Relaxed surfaces of W3B2 (Cmmm)

Miller indices refer to the conventional cell with roughly a = 3.1 Å, b = 11.6 Å, c = 3.2 Å. A slab's termination, or an adsorbate's site, needn't be the most stable one. Unless it was free, the lattice is the bulk crystal's, which may come from another functional.

A (101) slab (20 B and 30 W atoms), relaxed in r2SCAN:
50
Lattice="4.4267 0 0 0 11.7131 0 0 0 24.6984" pbc="T T F"
W 0.044 0 7.437
B 0.036 2.326 7.365
B 0.036 9.387 7.365
W 2.271 1.639 7.559
W 2.271 10.074 7.559
B 3.418 3.627 7.891
B 3.418 8.086 7.891
W 1.188 4.104 8.481
W 3.382 5.857 8.52
W 1.188 7.61 8.481
W 2.244 0 9.595
W 0.033 1.651 9.645
B 2.255 2.4 9.628
B 2.255 9.313 9.628
W 0.033 10.062 9.645
B 1.169 3.44 10.646
W 3.389 4.156 10.647
W 1.174 5.857 10.632
W 3.389 7.557 10.647
B 1.169 8.273 10.646
W 2.287 1.677 11.835
B 0.082 2.404 11.829
B 0.082 9.309 11.829
W 2.287 10.036 11.835
W 0.075 0 11.858
W 3.426 5.857 12.84
B 3.419 3.452 12.87
W 1.215 4.179 12.863
W 1.215 7.534 12.863
B 3.419 8.261 12.87
W 2.327 0 14.066
W 0.113 1.701 14.051
B 2.333 2.417 14.052
B 2.333 9.297 14.052
W 0.113 10.012 14.051
B 1.247 3.457 15.071
W 3.469 4.205 15.053
W 1.257 5.857 15.104
W 3.469 7.508 15.053
B 1.247 8.256 15.071
W 0.12 0 16.178
W 2.313 1.753 16.217
W 2.313 9.96 16.217
B 0.083 2.229 16.807
B 0.083 9.484 16.807
W 1.231 4.217 17.139
W 1.231 7.496 17.139
B 3.465 3.53 17.333
W 3.458 5.857 17.261
B 3.465 8.183 17.333
